Relaxed surfaces of Co2GeAs (Pmn21)

Miller indices refer to the conventional cell with roughly a = 3.3 Å, b = 5.3 Å, c = 6.0 Å. A slab's termination, or an adsorbate's site, needn't be the most stable one. Unless it was free, the lattice is the bulk crystal's, which may come from another functional.

A (101) slab (6 As, 12 Co and 6 Ge atoms), relaxed in RPBE with the first 14 atoms held:
24
Lattice="5.29 0 0 0 6.8758 0 0 0 21.9919" pbc="T T F"
As 3.007 1.208 5.803
As 2.283 4.646 5.803
Co 1.354 2.621 6.725
Co 3.936 6.059 6.725
Co 3.864 3.213 6.935
Co 1.426 6.651 6.935
Ge 4.995 1.21 7.663
Ge 0.295 4.648 7.663
As 2.336 2.971 8.749
As 2.954 6.409 8.749
Co 1.341 0.979 9.59
Co 3.949 4.417 9.59
Co 3.93 1.488 9.886
Co 1.36 4.925 9.886
Ge 0.241 2.962 10.695
Ge 5.049 6.4 10.695
As 2.352 1.263 11.788
As 2.938 4.701 11.788
Co 4.001 2.706 12.566
Co 1.289 6.144 12.566
Co 1.339 3.267 12.738
Co 3.951 6.705 12.738
Ge 0.333 1.262 13.538
Ge 4.957 4.7 13.538

A (101) slab (6 As, 12 Co and 6 Ge atoms), relaxed in RPBE with the first 14 atoms held:
24
Lattice="5.29 0 0 0 6.8758 0 0 0 21.9919" pbc="T T F"
Ge 0.334 1.249 5.926
Ge 4.956 4.687 5.926
Co 1.349 3.255 6.712
Co 3.941 6.693 6.712
Co 4.003 2.694 6.904
Co 1.287 6.132 6.904
As 2.355 1.251 7.691
As 2.935 4.689 7.691
Ge 0.264 2.961 8.749
Ge 5.026 6.399 8.749
Co 3.93 1.488 9.606
Co 1.36 4.925 9.606
Co 1.341 0.979 9.902
Co 3.949 4.417 9.902
As 2.363 2.955 10.694
As 2.927 6.393 10.694
Ge 4.988 1.176 11.821
Ge 0.302 4.614 11.821
Co 3.867 3.182 12.528
Co 1.423 6.62 12.528
Co 1.363 2.589 12.716
Co 3.927 6.027 12.716
As 3 1.172 13.659
As 2.29 4.61 13.659

A (101) slab with H added as an adsorbate (6 As, 12 Co, 6 Ge and 1 H atoms), relaxed in RPBE with the first 14 atoms held:
25
Lattice="5.29 0 0 0 6.8758 0 0 0 21.9919" pbc="T T F"
As 3.007 1.208 5.803
As 2.283 4.646 5.803
Co 1.354 2.621 6.725
Co 3.936 6.059 6.725
Co 3.864 3.213 6.935
Co 1.426 6.651 6.935
Ge 4.995 1.21 7.663
Ge 0.295 4.648 7.663
As 2.336 2.971 8.749
As 2.954 6.409 8.749
Co 1.341 0.979 9.59
Co 3.949 4.417 9.59
Co 3.93 1.488 9.886
Co 1.36 4.925 9.886
Ge 0.232 2.965 10.701
Ge 5.05 6.406 10.737
As 2.356 1.271 11.759
As 2.932 4.681 11.756
Co 3.989 2.72 12.571
Co 1.339 3.237 12.743
Co 1.343 6.162 12.69
Co 3.916 6.668 12.847
Ge 0.285 1.271 13.556
Ge 4.974 4.677 13.552
H 2.548 6.386 13.797

A (101) slab with H added as an adsorbate (6 As, 12 Co, 6 Ge and 1 H atoms), relaxed in RPBE with the first 14 atoms held:
25
Lattice="5.29 0 0 0 6.8758 0 0 0 21.9919" pbc="T T F"
Ge 0.334 1.249 5.926
Ge 4.956 4.687 5.926
Co 1.349 3.255 6.712
Co 3.941 6.693 6.712
Co 4.003 2.694 6.904
Co 1.287 6.132 6.904
As 2.355 1.251 7.691
As 2.935 4.689 7.691
Ge 0.264 2.961 8.749
Ge 5.026 6.399 8.749
Co 3.93 1.488 9.606
Co 1.36 4.925 9.606
Co 1.341 0.979 9.902
Co 3.949 4.417 9.902
As 2.376 2.952 10.705
As 2.934 6.392 10.721
Ge 5 1.218 11.784
Ge 0.288 4.604 11.785
Co 3.872 3.181 12.548
Co 1.371 6.601 12.609
Co 1.362 2.627 12.733
Co 3.951 6.076 12.812
H 0.104 6.372 13.632
As 2.984 1.219 13.686
As 2.323 4.601 13.694

A (101) slab with H added as an adsorbate (6 As, 12 Co, 6 Ge and 1 H atoms), relaxed in RPBE with the first 14 atoms held:
25
Lattice="5.29 0 0 0 6.8758 0 0 0 21.9919" pbc="T T F"
As 3.007 1.208 5.803
As 2.283 4.646 5.803
Co 1.354 2.621 6.725
Co 3.936 6.059 6.725
Co 3.864 3.213 6.935
Co 1.426 6.651 6.935
Ge 4.995 1.21 7.663
Ge 0.295 4.648 7.663
As 2.336 2.971 8.749
As 2.954 6.409 8.749
Co 1.341 0.979 9.59
Co 3.949 4.417 9.59
Co 3.93 1.488 9.886
Co 1.36 4.925 9.886
Ge 0.244 2.963 10.666
Ge 5.052 6.4 10.672
As 2.319 1.295 11.786
As 2.964 4.737 11.854
Co 4.001 2.715 12.49
Co 1.269 6.174 12.558
Co 1.322 3.307 12.701
Co 3.943 6.762 12.658
Ge 0.303 1.305 13.528
Ge 4.977 4.736 13.645
H 4.501 4.739 15.136
